Relaxed crystal structures

KZn2GaTe4 (I-42m), relaxed in HSE06:
{"group": "I-42m", "cell": {"a": 6.829, "c": 11.547}, "sites": [["K", "2a", 0, 0, 0], ["Zn", "4d", 0, 0.5, 0.25], ["Ga", "2b", 0, 0, 0.5], ["Te", "8i", 0.2118, 0.2118, 0.358]]}
